Relaxed structures: amorphous SiO2/HfO2 with an oxide layer of 50% Gd and 50% Mg

Each slab has the added oxide between SiO2 below and HfO2 above. Learned potentials melted, quenched and relaxed it. DFT then relaxed only its middle, for up to 12 steps.

A slab (Gd4Hf24Mg4O106Si24), relaxed in r2SCAN:
162
Lattice="10.5 0 0 0 10.5 0 0 0 29" pbc="T T F"
O 4.412 6.795 5.387
O 7.144 5.593 5.488
O 6.762 8.245 5.526
O 9.366 8.758 5.535
O 7.743 0.365 5.72
O 1.712 7.989 5.717
O 1.966 5.513 5.923
Si 6.051 6.814 5.902
O 9.973 4.476 5.969
Si 2.872 6.86 6.107
Si 7.913 9.271 6.115
O 7.751 3.126 6.265
Si 8.308 4.665 6.291
O 5.55 1.588 6.396
Si 0.274 8.526 6.354
Si 7.18 1.645 6.596
Si 0.908 4.649 6.828
O 0.64 10.018 6.846
O 3.124 0.401 6.947
O 1.903 3.441 7.351
Si 4.538 0.977 7.514
O 5.881 6.712 7.513
O 10.245 7.582 7.554
O 8.402 5.485 7.689
O 3.268 7.054 7.685
Si 1.796 0.036 7.817
O 7.734 9.245 7.764
O 4.245 4.676 7.889
O 7.498 1.3 8.174
O 0.429 5.288 8.261
Si 4.544 6.226 8.271
Si 9.655 6.299 8.339
Si 3.195 3.532 8.363
O 5.365 10.351 8.364
O 4.045 2.17 8.472
O 1.057 1.199 8.711
Si 6.973 10.341 8.722
O 2.264 9.379 8.862
O 2.62 4.091 9.793
O 5.114 6.162 9.79
O 9.1 6.634 9.825
O 9.692 2.417 10.092
Si 0.303 1.26 10.159
Si 3.08 9.52 10.293
O 6.994 10.053 10.284
O 4.203 8.393 10.524
O 3.653 0.541 10.589
O 7.465 3.857 10.621
O 10.138 10.307 10.553
Mg 7.137 5.689 10.869
O 0.584 5.497 10.992
Si 2.101 4.944 11.064
Si 4.516 6.921 11.119
Si 8.579 2.916 11.224
Si 9.88 6.518 11.301
O 1.313 1.569 11.437
O 3.103 6.198 11.415
O 0.085 7.909 11.676
O 2.141 9.598 11.655
O 8.046 1.412 11.813
Si 7.405 10.443 11.793
Si 2.645 0.695 11.923
Si 10.09 9.414 11.946
O 5.79 6.759 12.097
O 8.603 6.216 12.241
O 8.42 9.222 12.219
O 2.146 3.977 12.322
O 9.349 3.424 12.537
O 6.278 10.384 12.982
O 0.055 10.206 13.245
O 3.315 1.116 13.288
Gd 10.074 1.749 13.658
Gd 7.325 7.274 13.82
Si 1.957 4.178 13.9
O 0.827 5.289 14.299
O 1.408 2.75 14.434
O 3.482 4.405 14.467
Si 6.759 0.053 14.555
O 8.234 0.747 14.65
O 9.683 8.081 14.703
O 7.15 9.06 15.113
Gd 3.859 2.051 15.214
O 5.423 7.112 15.374
O 5.732 0.791 15.53
Hf 10.377 6.481 15.563
Hf 9.34 9.782 15.725
O 0.05 0.803 15.96
Gd 3.514 6.061 15.978
O 8.067 6.555 15.959
O 1.588 7.221 16.059
Mg 1.107 2.438 16.267
O 2.583 1.195 16.695
O 2.252 4.02 16.673
Hf 6.608 7.605 16.902
O 8.032 9.773 17.303
O 10.443 9.176 17.53
O 7.805 2.344 17.589
O 5.147 2.396 17.621
O 10.378 5.872 17.612
O 5.476 5.837 17.655
O 5.5 9.338 17.722
Hf 6.597 0.744 17.868
Hf 1.375 0.241 17.967
O 0.339 2.591 18.02
Mg 6.498 3.919 18.036
Mg 1.218 7.635 18.023
O 2.5 9.072 18.227
Hf 1.372 4.496 18.325
O 2.627 6.223 18.284
O 7.94 7.548 18.759
Hf 9.139 2.458 19.123
O 8.089 4.322 19.09
Hf 9.098 9.374 19.128
Hf 4.149 9.468 19.21
O 2.812 0.772 19.334
Hf 4.009 2.355 19.273
Hf 4.263 5.756 19.3
Hf 9.116 5.993 19.266
O 7.994 0.626 19.407
O 2.889 4 19.478
O 0.022 0.459 19.565
O 5.354 0.68 19.643
O 5.374 4.061 19.739
O 4.901 7.631 19.748
O 10.459 7.648 19.71
O 10.469 4.272 19.794
O 9.329 2.385 21.334
O 9.328 5.884 21.334
O 9.327 9.385 21.334
O 4.075 2.387 21.358
O 4.074 5.886 21.357
O 4.074 9.385 21.358
O 1.357 2.379 21.543
O 6.602 2.388 21.541
O 1.356 5.88 21.54
O 6.601 5.885 21.542
O 1.357 9.381 21.543
O 6.599 9.386 21.544
Hf 0.242 0.63 21.822
Hf 5.487 0.637 21.839
Hf 0.242 4.13 21.819
Hf 5.487 4.136 21.84
Hf 0.242 7.631 21.819
Hf 5.487 7.635 21.839
Hf 2.822 2.379 22.941
Hf 8.079 2.385 22.922
Hf 2.821 5.88 22.939
Hf 8.079 5.884 22.921
Hf 2.822 9.38 22.941
Hf 8.078 9.384 22.921
O 4.117 0.634 23.313
O 9.37 0.635 23.289
O 4.118 4.133 23.315
O 9.373 4.132 23.29
O 4.118 7.631 23.314
O 9.371 7.635 23.288
O 1.674 0.629 23.362
O 6.931 0.638 23.356
O 1.674 4.13 23.357
O 6.933 4.137 23.358
O 1.674 7.629 23.357
O 6.932 7.634 23.356

A slab (Gd4Hf24Mg4O106Si24), relaxed in r2SCAN:
162
Lattice="10.5 0 0 0 10.5 0 0 0 29" pbc="T T F"
O 4.008 6.889 5.496
O 0.987 2.714 5.634
O 1.86 5.415 5.622
O 1.375 8.033 5.68
O 0.278 0.039 5.826
O 5.607 4.732 5.866
O 6.736 7.254 5.88
O 9.162 8.438 6.034
Si 2.464 6.873 6.092
O 5.872 1.86 6.217
Si 5.41 6.345 6.19
Si 0.933 4.253 6.255
Si 0.179 8.973 6.333
O 9.908 4.815 6.361
Si 1.073 1.298 6.485
O 6.916 9.828 6.479
O 2.594 0.757 6.707
Si 6.163 3.413 6.683
O 7.766 3.491 6.702
Si 7.649 8.38 6.671
Si 6.219 0.589 7.214
Si 8.824 4.387 7.501
O 2.664 7.051 7.712
O 1.383 4.031 7.785
O 5.21 6.527 7.788
O 4.829 0.07 7.91
O 0.377 8.959 7.931
O 0.527 1.597 8.015
Si 3.307 0.58 8.162
O 5.564 3.476 8.184
O 8.032 5.595 8.181
O 7.292 1.156 8.326
O 7.77 8.082 8.282
Si 3.836 6.4 8.639
O 9.531 3.603 8.742
O 3.392 2.081 8.784
Si 0.557 3.048 8.764
O 3.46 4.846 8.762
Si 4.21 3.451 9.048
O 2.446 10.055 9.124
Si 7.964 6.791 9.232
Si 1.032 9.306 9.368
Si 7.468 1.254 9.984
O 6.673 6.499 10.14
O 9.306 6.872 10.09
O 4.079 7.111 10.074
O 0.205 10.352 10.241
O 0.925 2.564 10.27
O 1.147 8 10.29
O 8.98 1.609 10.392
O 6.997 10.326 10.605
O 4.162 3.468 10.673
Si 10.48 1.317 10.838
O 6.666 2.399 10.848
O 1.072 5.519 10.902
Si 0.186 6.837 10.936
Si 5.437 7.005 11.026
Gd 2.982 5.03 11.752
O 6.027 8.252 11.834
Si 6.351 9.824 12.026
O 4.993 5.962 12.151
Gd 4.071 1.951 12.344
O 4.995 0.045 12.402
O 0.349 1.235 12.383
Si 7.04 3.081 12.364
O 7.689 4.522 12.393
O 10.272 7.184 12.473
O 8.064 2.013 13.118
O 5.65 3.01 13.186
O 2.709 3.493 13.212
Mg 6.71 5.91 13.248
O 7.481 9.947 13.211
Si 0.356 1.442 13.976
Si 9.828 7.048 14.011
Si 8.01 0.722 14.07
O 8.217 7.06 14.234
O 0.128 2.979 14.424
O 9.606 0.467 14.541
O 1.851 1.112 14.531
O 10.438 5.763 14.836
O 5.808 6.413 14.847
O 0.086 8.213 14.886
Hf 2.165 3.443 15.159
O 2.521 5.37 15.381
O 7.219 0.912 15.452
Mg 4.188 6.263 15.808
Hf 7.186 7.085 16.076
O 3.696 2.574 16.191
Gd 9.605 4.027 16.189
Hf 1.166 6.906 16.188
Mg 9.872 9.633 16.197
Gd 2.753 0.398 16.504
O 3.019 7.703 16.46
O 4.754 9.812 16.546
O 1.017 3.151 16.828
O 8.196 5.66 16.868
O 7.725 8.957 16.855
O 0.575 0.461 17.05
Hf 6.438 0.108 17.104
O 5.504 6.597 17.358
O 0.315 8.345 17.377
O 0.431 5.644 17.592
O 9.07 2.475 17.889
O 5.978 1.947 18.001
Hf 4.041 2.954 18.169
Hf 4.092 8.259 18.189
O 3.13 4.682 18.277
Hf 0.532 1.911 18.424
O 2.756 9.695 18.426
O 2.593 1.755 18.521
O 7.843 0.315 18.917
Mg 9.181 5.836 18.881
O 5.657 9.539 18.857
Hf 6.198 5.673 19.066
O 7.697 7.106 19.146
O 2.473 7.313 19.112
Hf 1.062 8.92 19.083
Hf 7.602 2.399 19.191
O 7.783 4.369 19.176
Hf 1.624 5.479 19.256
Hf 7.412 8.994 19.549
O 0.152 0.206 19.648
O 0.366 3.836 19.615
O 5.291 3.877 19.593
O 0.008 7.163 19.7
O 5.096 7.211 19.722
O 3.681 2.03 21.231
O 8.932 2.034 21.22
O 3.681 5.529 21.231
O 8.935 5.535 21.217
O 3.678 9.037 21.232
O 8.931 9.044 21.217
O 0.963 2.034 21.423
O 6.209 2.031 21.425
O 0.964 5.532 21.419
O 6.209 5.535 21.417
O 0.961 9.036 21.424
O 6.207 9.034 21.418
Hf 5.093 0.283 21.714
Hf 10.347 0.286 21.705
Hf 5.096 3.782 21.711
Hf 10.349 3.782 21.702
Hf 5.095 7.284 21.712
Hf 10.351 7.284 21.7
Hf 2.433 2.031 22.817
Hf 7.687 2.032 22.808
Hf 2.432 5.529 22.815
Hf 7.686 5.535 22.802
Hf 2.431 9.033 22.818
Hf 7.684 9.035 22.803
O 1.285 0.284 23.238
O 3.729 0.282 23.193
O 6.539 0.281 23.236
O 8.98 0.286 23.18
O 1.285 3.784 23.238
O 3.729 3.779 23.187
O 6.54 3.787 23.233
O 8.98 3.785 23.173
O 1.288 7.281 23.233
O 3.73 7.282 23.188
O 6.541 7.285 23.231
O 8.982 7.287 23.17

A slab (Gd4Hf24Mg4O106Si24), relaxed in r2SCAN:
162
Lattice="10.5 0 0 0 10.5 0 0 0 29" pbc="T T F"
O 7.545 0.778 5.413
O 10.329 0.141 5.529
O 1.851 8.677 5.641
O 4.796 1.503 5.757
O 2.276 0.732 5.907
O 6.737 3.185 5.925
O 2.401 5.958 5.859
Si 8.825 0.057 6.141
O 4.416 7.71 6.142
O 8.548 8.969 6.136
Si 6.364 1.635 6.17
Si 1.202 10.078 6.234
O 6.147 5.694 6.337
Si 2.773 7.508 6.294
O 2.776 3.269 6.417
Si 3.366 1.736 6.524
Si 2.027 4.667 6.827
O 0.393 4.509 6.873
Si 6.69 4.343 7.037
O 9.346 6.672 7.078
Si 5.548 6.995 7.098
Si 8.456 7.984 7.402
O 8.212 4.478 7.58
O 6.854 7.806 7.61
O 8.913 0.657 7.674
Si 9.656 5.201 7.689
O 6.475 1.238 7.752
O 0.888 9.844 7.825
O 2.497 7.604 7.894
O 3.584 1.217 8.039
O 5.593 3.934 8.18
O 2.55 5.073 8.315
O 4.798 6.534 8.459
Si 7.773 1.135 8.736
O 9.142 8.653 8.707
Si 3.217 6.475 8.805
Si 0.05 9.358 9.127
O 10.115 5.268 9.236
O 7.577 2.566 9.519
Si 3.706 0.661 9.561
Si 6.416 3.71 9.663
O 2.874 9.76 9.758
O 7.676 0.053 9.925
O 5.211 0.24 9.85
O 10.365 0.195 9.999
O 7.446 4.968 10.077
O 3.036 6.995 10.316
O 0.777 8.34 10.26
Si 8.994 5.454 10.439
O 6.246 8.366 10.482
O 3.364 1.842 10.591
Si 2.412 8.514 10.672
Si 6.348 9.939 10.656
O 5.333 3.843 10.847
O 8.619 6.907 10.943
Si 10.495 0.574 11.593
O 10.024 2.151 11.585
Gd 6.296 6.575 11.594
O 1.758 3.867 11.665
O 9.651 4.716 11.756
Hf 3.637 3.231 11.897
Mg 9.732 8.119 11.889
O 1.502 0.557 12.104
Si 0.263 3.482 12.115
O 2.729 8.615 12.213
O 6.254 10.368 12.237
O 9.586 9.976 12.404
O 5.429 8.012 13.07
O 4.561 5.473 13.197
Mg 3.651 7.273 13.408
O 3.771 2.378 13.602
O 7.151 5.542 13.556
O 9.314 7.388 13.636
Si 5.809 9.512 13.565
O 0.095 3.64 13.699
Gd 2.302 10.213 13.893
Hf 9.227 5.312 14.025
Si 5.729 5.377 14.401
O 4.534 10.12 14.418
O 2.167 7.824 14.492
O 0.367 0.412 14.702
Gd 9.186 9.441 14.692
O 6.987 9.489 14.681
O 5.671 3.898 15.094
O 0.284 5.827 15.09
O 8.637 3.937 15.365
Si 1.22 7.049 15.53
Hf 4.424 2.312 15.595
Gd 0.191 2.374 15.552
O 5.566 6.519 15.557
O 6.159 1.435 15.799
O 2.464 1.911 16.085
O 0.279 8.304 16.079
Mg 5.717 10.051 16.195
O 8.772 1.404 16.389
Hf 7.237 3.051 16.504
O 2.112 6.405 16.688
O 7.091 4.994 17.319
O 4.05 0.133 17.384
O 5.017 2.957 17.496
O 8.958 9.074 17.537
Hf 5.82 6.631 17.567
O 6.172 8.767 17.649
Si 0.087 8.904 17.615
O 0.611 10.453 17.651
O 4.189 5.479 17.856
Hf 2.309 1.101 18.026
O 0.395 2.449 18.015
Hf 9.339 1.267 18.262
O 8.019 2.825 18.44
Hf 2.492 6.7 18.538
O 0.881 7.926 18.593
O 4.129 7.745 18.703
O 7.45 6.93 18.937
O 2.722 2.651 19.111
Hf 4.278 3.933 19.095
Hf 4.481 9.614 19.096
Hf 7.892 4.783 19.195
Hf 7.719 8.902 19.181
Mg 0.943 3.764 19.443
O 2.741 10.409 19.627
O 9.77 4.951 19.667
O 2.474 5.101 19.691
O 6.255 10.239 19.725
O 9.185 10.376 19.676
O 5.97 4.88 19.774
O 0.848 3.764 21.362
O 4.349 3.764 21.359
O 7.852 3.766 21.357
O 0.841 9.015 21.354
O 4.35 9.014 21.354
O 7.86 9.016 21.354
O 0.848 1.043 21.549
O 4.35 1.039 21.55
O 7.851 1.042 21.546
O 7.849 6.292 21.546
O 0.847 6.29 21.55
O 4.348 6.289 21.551
Hf 2.596 5.175 21.844
Hf 6.099 5.176 21.841
Hf 9.597 5.173 21.842
Hf 2.597 10.428 21.837
Hf 6.102 10.427 21.836
Hf 9.6 10.423 21.839
Hf 0.848 2.508 22.944
Hf 4.35 2.511 22.941
Hf 7.851 2.509 22.939
Hf 0.846 7.762 22.938
Hf 4.349 7.761 22.938
Hf 7.851 7.761 22.937
O 2.599 3.804 23.317
O 6.101 3.803 23.312
O 9.595 3.801 23.315
O 2.595 9.055 23.305
O 6.102 9.054 23.306
O 9.6 9.053 23.317
O 2.599 1.363 23.365
O 6.1 1.362 23.364
O 9.599 1.358 23.367
O 2.597 6.615 23.366
O 6.099 6.614 23.364
O 9.596 6.61 23.366

A slab (Gd4Hf24Mg4O106Si24), relaxed in r2SCAN:
162
Lattice="10.5 0 0 0 10.5 0 0 0 29" pbc="T T F"
O 3.939 5.173 5.513
O 6.318 6.711 5.49
O 1.421 1.264 5.744
O 8.316 8.392 5.669
O 9.181 1.003 5.81
O 1.202 4.577 5.809
O 3.978 0.631 5.945
O 0.269 9.429 5.945
O 8.992 4.563 6.007
O 10.44 6.802 6.016
O 5.67 9.144 5.977
O 6.534 1.057 6.169
Si 5.37 5.598 6.182
Si 0.126 0.5 6.328
O 6.305 4.277 6.338
Si 6.825 8.054 6.252
Si 2.709 4.539 6.401
Si 9.786 8.22 6.375
Si 10.389 5.257 6.489
Si 5.329 0.082 6.619
Si 2.78 1.459 6.613
O 3.137 3.019 6.698
Si 7.97 1.132 6.892
Si 7.769 4.099 6.997
O 8.038 2.604 7.527
O 4.993 6.322 7.583
O 2.613 5.385 7.785
O 0.086 0.824 7.94
O 7.034 8.044 7.88
O 9.595 8.329 7.99
O 8.042 10.459 8.004
O 2.591 0.856 8.114
O 10.423 5.112 8.124
O 5.168 0.045 8.242
O 7.86 4.992 8.346
Si 3.793 6.082 8.626
Si 8.206 8.943 8.569
Si 1.27 0.757 9.041
O 3.031 7.501 8.999
Si 9.235 4.966 9.216
O 1.428 9.777 9.694
Si 4.867 0.126 9.86
O 4.287 5.348 9.945
O 9.496 3.588 10.03
O 1.024 1.93 10.108
Si 2.555 8.611 10.084
O 9.359 6.225 10.201
O 8.307 8.745 10.152
O 4.085 1.505 10.262
O 3.927 9.422 10.368
O 6.193 0.058 10.84
Si 0.26 3.093 10.845
Si 8.822 7.499 11.053
O 1.896 7.847 11.333
Si 4.458 5.042 11.543
O 3.708 3.631 11.747
Si 3.75 2.045 11.773
O 6.062 4.754 11.787
O 7.532 6.939 11.832
O 7.543 1.903 12.11
O 9.91 8.024 12.106
O 0.688 3.695 12.17
Si 6.417 0.719 12.336
O 2.441 1.503 12.519
Si 7.143 5.584 12.638
O 4.014 6.147 12.557
O 4.958 1.408 12.708
Si 0.937 7.79 12.655
O 8.344 4.465 12.874
Si 8.111 2.869 13.307
O 1.044 6.406 13.484
O 4.337 8.77 13.595
Mg 1.1 2.455 13.688
O 1.466 8.89 13.709
O 6.763 10.365 13.694
O 9.501 2.358 13.858
O 6.848 6.179 14.098
Gd 3.172 10.496 14.093
Mg 6.078 8.244 14.164
O 6.874 2.823 14.415
Gd 3.263 7.048 14.369
Gd 9.966 5.539 14.903
O 1.082 0.876 15.025
O 0.947 3.82 15.244
O 3.903 4.467 15.379
Mg 0.757 9.403 15.527
Hf 6.585 1.225 15.578
O 4.65 0.741 15.727
Mg 10.095 1.996 15.682
Gd 6.036 4.761 15.726
O 5.186 7.256 15.675
O 9.899 7.655 15.745
O 2.796 9.344 16.074
O 8.428 0.721 16.235
O 8.508 4.274 16.152
Hf 2.314 4.566 16.527
O 2.806 6.507 16.761
O 6.183 2.4 17.133
O 0.229 5.574 17.188
Hf 3.788 10.377 17.373
Hf 4.468 7.339 17.495
O 5.517 9.276 17.479
O 0.274 9.423 17.521
O 10.186 2.213 17.672
O 5.514 5.615 17.682
Hf 9.791 7.456 17.73
Hf 9.251 0.265 18.029
Hf 9.368 4.251 17.974
O 2.455 3.38 18.057
O 8.302 8.903 18.262
O 8.402 6.12 18.393
O 2.384 0.656 18.586
O 3.215 8.663 18.595
O 7.7 0.736 19.142
Hf 1.221 2.321 19.134
Hf 6.315 2.31 19.137
O 7.748 3.757 19.068
Hf 1.468 9.328 19.23
Hf 6.571 9.416 19.179
Hf 6.66 5.532 19.271
O 5.225 0.526 19.545
O 5.723 7.499 19.501
O 0.25 7.728 19.517
O 0.044 3.882 19.647
O 0.074 0.483 19.66
O 5.327 3.979 19.721
O 1.311 2.267 21.288
O 6.562 2.268 21.291
O 1.312 5.776 21.286
O 6.562 5.772 21.29
O 1.313 9.274 21.288
O 6.562 9.273 21.29
O 4.034 2.277 21.484
O 9.284 2.278 21.484
O 4.035 5.776 21.485
O 9.283 5.777 21.483
O 4.034 9.276 21.483
O 9.286 9.275 21.483
Hf 5.15 0.526 21.773
Hf 10.4 0.526 21.771
Hf 5.149 4.027 21.777
Hf 10.397 4.028 21.773
Hf 5.149 7.527 21.774
Hf 10.4 7.526 21.771
Hf 2.564 2.273 22.873
Hf 7.814 2.274 22.875
Hf 2.563 5.775 22.872
Hf 7.814 5.775 22.875
Hf 2.564 9.275 22.872
Hf 7.816 9.274 22.874
O 1.27 0.526 23.244
O 6.522 0.527 23.246
O 1.271 4.027 23.242
O 6.521 4.025 23.248
O 1.27 7.528 23.244
O 6.521 7.529 23.246
O 3.711 0.525 23.297
O 8.962 0.525 23.297
O 3.711 4.025 23.3
O 8.962 4.027 23.3
O 3.711 7.525 23.298
O 8.963 7.524 23.299

A slab (Gd4Hf24Mg4O106Si24), relaxed in r2SCAN:
162
Lattice="10.5 0 0 0 10.5 0 0 0 29" pbc="T T F"
O 1.486 5.811 5.256
O 1.448 0.438 5.55
O 2.027 2.975 5.512
O 0.643 8.482 5.613
O 9.312 0.175 5.931
O 3.98 1.221 5.927
O 10.128 4.132 6.009
Si 1.259 4.335 5.969
O 6.756 0.891 6.093
Si 2.407 1.551 6.246
Si 1.515 7.2 6.165
O 5.111 9.277 6.174
Si 0.287 9.986 6.172
O 3.102 7.544 6.379
Si 5.26 0.381 6.498
Si 8.188 0.898 6.905
Si 4.492 8.036 7.057
O 8.543 2.497 7.232
O 7.865 5.227 7.186
Si 9.067 4.085 7.264
O 5.612 6.841 7.253
O 1.867 4.511 7.473
O 0.76 6.857 7.571
O 0.387 9.993 7.795
O 2.063 1.444 7.876
O 5.217 0.581 8.099
Si 6.961 6.324 8.051
O 8.077 10.421 8.25
Si 0.943 5.465 8.392
O 10.018 4.666 8.515
O 7.754 7.709 8.484
O 4.125 8.691 8.514
Si 0.948 0.635 8.796
O 10.381 1.788 9.191
Si 7.788 9.169 9.213
Si 4.861 9.972 9.207
O 6.484 5.431 9.331
O 6.292 9.413 9.836
O 1.354 5.658 9.935
O 1.538 0.146 10.213
O 8.983 9.208 10.287
O 4.069 10.464 10.474
O 5.4 3.21 10.601
Gd 9.988 3.261 10.689
Si 6.493 4.482 10.665
O 7.934 3.818 10.943
O 2.901 2.311 11.21
Si 1.167 6.305 11.437
Si 1.75 1.131 11.515
O 0.206 7.588 11.486
Si 9.241 8.332 11.641
Si 4.408 2.625 11.746
O 8.047 7.325 11.836
O 5.91 5.444 11.853
O 2.671 6.716 11.913
O 0.444 1.843 12.064
Si 4.04 10.364 12.082
O 0.446 5.024 12.224
O 4.924 1.188 12.513
O 4.472 8.831 12.484
O 2.519 0.129 12.575
Mg 6.403 7.679 12.632
O 4.401 3.701 12.945
O 9.344 9.423 12.867
Si 3.487 7.554 13.062
Si 5.321 4.992 13.403
O 4.813 6.673 13.538
Si 0.366 4.796 13.925
O 6.773 4.634 14.082
O 2.503 8.08 14.15
O 7.013 9.063 14.099
Si 8.41 9.937 14.13
O 1.963 4.564 14.178
O 8.289 1.086 14.254
Mg 8.06 3.129 14.282
O 10 3.474 14.359
O 10.328 6.164 14.548
O 4.544 4.825 15.087
Gd 0.689 8.009 15.306
O 9.472 9.664 15.38
Si 2.945 4.733 15.454
Gd 10.459 1.192 15.583
Mg 6.017 8.653 15.778
O 1.517 10.2 15.876
Mg 6.296 4.996 15.965
Gd 5.53 1.315 16.066
O 4.323 10.024 16.068
O 7.236 3.083 16.186
O 2.484 6.135 16.164
O 2.81 3.32 16.262
O 6.723 6.871 16.581
O 6.901 10.252 16.592
Hf 2.738 10.214 17.348
O 0.898 7.892 17.575
O 9.296 1.379 17.724
O 1.452 1.518 17.762
O 4.06 1.402 17.865
O 9.141 4.95 17.887
Hf 8.079 3.175 18.01
O 3.562 8.35 18.032
O 1.34 4.757 18.093
O 3.878 4.947 18.079
Hf 2.389 6.561 18.127
Hf 2.603 3.167 18.247
Hf 7.811 6.536 18.217
O 8.704 8.401 18.152
Hf 7.91 10.294 18.249
O 6.671 4.592 18.411
O 6.776 1.717 18.612
O 1.119 9.986 19.244
O 6.242 9.85 19.304
Hf 0.166 1.282 19.423
O 6.219 6.885 19.407
Hf 10.443 8.329 19.371
Hf 10.464 4.851 19.531
Hf 5.106 5.072 19.546
Hf 5.106 1.188 19.573
Hf 4.85 8.394 19.561
O 1.184 3.015 19.818
O 1.064 6.646 19.752
O 4.146 3.091 19.907
O 9.08 3.132 19.883
O 9.046 6.542 19.972
O 3.767 6.625 20.008
O 3.836 10.164 20.024
O 9.151 10.252 19.956
O 5.023 1.365 21.627
O 10.269 1.375 21.615
O 5.026 4.867 21.625
O 10.271 4.872 21.619
O 5.027 8.36 21.63
O 10.274 8.369 21.62
O 2.496 1.36 21.811
O 7.742 1.375 21.819
O 2.496 4.86 21.813
O 7.744 4.877 21.824
O 2.5 8.359 21.818
O 7.745 8.372 21.822
Hf 3.612 3.112 22.105
Hf 8.858 3.124 22.104
Hf 3.614 6.608 22.108
Hf 8.86 6.623 22.108
Hf 3.612 10.111 22.11
Hf 8.857 10.124 22.102
Hf 1.022 1.363 23.199
Hf 6.274 1.37 23.213
Hf 1.024 4.86 23.203
Hf 6.273 4.87 23.215
Hf 1.025 8.361 23.204
Hf 6.275 8.367 23.217
O 2.172 3.109 23.626
O 4.979 3.119 23.582
O 7.422 3.121 23.635
O 10.23 3.12 23.575
O 2.169 6.607 23.627
O 4.976 6.612 23.59
O 7.422 6.624 23.641
O 10.228 6.618 23.581
O 2.167 10.11 23.627
O 4.976 10.117 23.588
O 7.419 10.121 23.632
O 10.227 10.124 23.573

A slab (Gd4Hf24Mg4O106Si24), relaxed in r2SCAN:
162
Lattice="10.5 0 0 0 10.5 0 0 0 29" pbc="T T F"
O 3.78 10.468 5.39
O 1.109 0.936 5.469
O 6.567 9.819 5.649
O 9.047 0.356 5.68
O 8.426 7.992 5.807
Si 2.573 0.771 6.15
Si 8.095 9.594 6.181
Si 10.237 1.318 6.304
O 10.096 2.97 6.314
O 6.473 6.124 6.306
Si 5.128 10.182 6.314
O 3.135 2.263 6.488
O 8.878 5.301 6.553
Si 7.968 6.648 6.663
O 5.051 3.951 6.834
O 5.435 1.147 6.996
O 4.681 8.892 7.2
Si 4.541 2.48 7.285
Si 9.962 4.317 7.277
Si 5.628 5.337 7.457
O 0.673 5.413 7.556
O 2.347 10.496 7.585
O 8.275 9.634 7.794
O 10.433 0.871 7.859
O 2.32 7.533 7.974
O 4.578 6.407 8.064
O 7.896 7.128 8.232
Si 3.906 7.888 8.213
Si 0.96 6.769 8.45
O 10.276 7.886 8.438
Si 1.273 0.52 8.69
O 9.624 3.639 8.723
O 6.603 4.826 8.655
Si 8.754 8.41 8.746
O 4.354 2.448 8.891
O 1.838 1.945 9.266
O 4.161 8.402 9.732
O 1.179 9.975 9.873
Si 3.103 2.611 9.965
O 1.158 6.187 10.008
Si 9.129 3.722 10.257
Si 6.576 5.081 10.313
O 8.66 8.769 10.3
O 8.325 2.362 10.496
O 2.653 4.069 10.492
Gd 6.362 1.689 10.63
O 8.187 5.038 10.595
O 5.775 6.467 10.727
Si 1.315 4.89 11.016
O 3.963 1.75 11.075
O 5.924 3.801 11.09
O 0.01 3.948 11.063
Si 5.039 7.91 11.059
O 6.266 9.037 11.161
Si 7.8 8.743 11.666
Gd 2.308 9.731 11.704
O 1.841 1.37 12.32
O 4.031 8.183 12.267
O 7.907 7.373 12.457
O 1.505 5.267 12.598
O 8.255 9.958 12.634
Si 3.349 1.735 12.659
O 6.693 1.526 12.789
O 4.021 0.33 13.124
Mg 6.01 3.433 13.194
O 3.911 3.062 13.353
O 7.005 5.102 13.534
Si 7.392 0.354 13.684
O 9.63 5.915 13.697
Si 8.055 6.309 13.684
O 1.83 9.34 13.8
Si 0.569 5.3 14.011
O 0.377 3.695 14.446
Mg 2.813 4.204 14.505
O 6.214 9.989 14.487
Hf 3.928 9.519 14.663
O 0.804 1.087 15.034
O 8.155 0.851 15.05
O 6.336 3.034 15.121
O 1.619 5.906 15.052
O 7.654 6.969 15.114
Si 1.058 9.958 15.094
O 4.632 7.812 15.31
O 10.103 9.427 15.463
Si 0.706 2.606 15.648
Mg 6.484 8.377 15.615
O 4.032 4.785 15.775
Gd 6.188 5.158 15.809
O 4.449 0.391 16.117
Hf 6.249 1.368 16.078
O 2.204 3.029 16.079
O 2.342 9.549 16.104
Hf 9.375 0.263 16.829
O 10.039 2.493 16.828
Gd 3.136 6.845 16.888
O 5.323 2.485 17.483
Hf 3.627 3.704 17.536
O 6.851 8.419 17.476
O 0.758 0.298 17.648
O 7.482 5.395 17.579
O 7.518 1.049 17.655
O 4.908 5.467 17.776
O 9.937 5.653 17.75
Hf 3.173 0.018 17.878
O 4.083 8.758 17.945
O 9.377 9.03 17.902
Mg 8.989 3.914 18.05
Hf 8.506 7.176 18.073
O 2.334 5.015 18.211
O 2.72 2.044 18.442
O 1.574 7.515 18.425
Hf 5.697 8.629 19.14
Hf 0.768 5.69 19.156
Hf 0.522 9.061 19.2
Hf 0.898 1.718 19.265
Hf 6.192 2.056 19.253
O 7.46 3.552 19.322
Hf 6.171 5.33 19.274
O 5.089 0.181 19.444
O 10.462 3.585 19.508
O 7.261 7.089 19.572
O 2.12 10.323 19.577
O 4.835 3.607 19.687
O 9.929 7.258 19.741
O 9.958 0.328 19.773
O 4.75 7.028 19.799
O 0.714 1.895 21.34
O 5.967 1.895 21.345
O 0.717 5.391 21.338
O 5.966 5.396 21.346
O 0.716 8.892 21.339
O 5.97 8.892 21.344
O 3.441 1.897 21.541
O 8.687 1.896 21.533
O 3.44 5.398 21.54
O 8.689 5.398 21.532
O 3.439 8.899 21.541
O 8.691 8.896 21.534
Hf 4.555 0.147 21.833
Hf 9.804 0.147 21.821
Hf 4.556 3.649 21.83
Hf 9.804 3.646 21.819
Hf 4.553 7.149 21.832
Hf 9.805 7.147 21.82
Hf 1.968 1.896 22.926
Hf 7.221 1.894 22.927
Hf 1.967 5.394 22.926
Hf 7.223 5.397 22.927
Hf 1.966 8.895 22.927
Hf 7.223 8.893 22.927
O 0.675 0.146 23.294
O 5.929 0.145 23.302
O 8.37 0.145 23.349
O 0.674 3.647 23.294
O 5.928 3.649 23.302
O 8.368 3.647 23.346
O 0.674 7.146 23.294
O 5.927 7.151 23.302
O 3.115 0.147 23.357
O 3.116 3.647 23.354
O 3.113 7.147 23.355
O 8.371 7.145 23.35
